Relaxed surfaces of LaCuIn5 (P4/mmm)

Miller indices refer to the conventional cell with roughly a = 4.8 Å, c = 7.7 Å. A slab's termination, or an adsorbate's site, needn't be the most stable one. Unless it was free, the lattice is the bulk crystal's, which may come from another functional.

A (112) slab (3 Cu, 15 In and 3 La atoms), relaxed in RPBE:
21
Lattice="6.848 0 0 0 10.3875 0 0 0 21.3523" pbc="T T F"
In 1.616 2.713 7.835
In 5.232 2.713 7.835
La 0 5.807 8.032
In 3.424 6.018 7.973
In 1.729 8.911 8.133
In 5.119 8.911 8.133
Cu 3.424 0.721 8.463
In 1.725 0.568 10.593
In 5.123 0.568 10.593
In 0 3.616 10.676
La 3.424 3.616 10.676
Cu 0 8.809 10.676
In 1.725 6.663 10.759
In 5.123 6.663 10.759
Cu 3.424 6.51 12.889
In 1.729 8.708 13.22
In 5.119 8.708 13.22
La 0 1.424 13.32
In 3.424 1.213 13.38
In 1.616 4.519 13.517
In 5.232 4.519 13.517

A (112) slab with CO added as an adsorbate (1 C, 3 Cu, 15 In, 3 La and 1 O atoms), relaxed in RPBE with the first 12 atoms held:
23
Lattice="6.848 0 0 0 10.3875 0 0 0 21.3523" pbc="T T F"
In 1.616 2.713 6.585
In 5.232 2.713 6.585
In 3.424 6.018 6.723
La 0 5.807 6.782
In 1.729 8.911 6.883
In 5.119 8.911 6.883
Cu 3.424 0.721 7.213
In 1.725 0.568 9.343
In 5.123 0.568 9.343
In 0 3.616 9.426
La 3.424 3.616 9.426
Cu 0 8.809 9.426
In 1.742 6.685 9.488
In 5.13 6.664 9.505
Cu 3.426 6.523 11.62
In 1.734 8.727 11.964
In 5.131 8.729 11.952
In 3.443 1.241 12.104
La 0.066 1.5 12.164
In 1.614 4.536 12.226
In 5.202 4.509 12.293
C 1.208 2.115 14.48
O 1.657 2.348 15.52

A (112) slab with CO added as an adsorbate (1 C, 3 Cu, 15 In, 3 La and 1 O atoms), relaxed in RPBE with the first 12 atoms held:
23
Lattice="6.848 0 0 0 10.3875 0 0 0 21.3523" pbc="T T F"
In 1.616 2.713 6.585
In 5.232 2.713 6.585
In 3.424 6.018 6.723
La 0 5.807 6.782
In 1.729 8.911 6.883
In 5.119 8.911 6.883
Cu 3.424 0.721 7.213
In 1.725 0.568 9.343
In 5.123 0.568 9.343
In 0 3.616 9.426
La 3.424 3.616 9.426
Cu 0 8.809 9.426
In 1.739 6.645 9.571
In 5.115 6.643 9.575
Cu 3.42 6.46 11.804
In 1.68 8.845 11.831
In 5.15 8.847 11.83
La 6.844 1.394 12.097
In 3.419 1.225 12.215
In 1.588 4.315 12.198
In 5.255 4.314 12.2
C 3.424 6.651 13.662
O 3.426 6.764 14.819
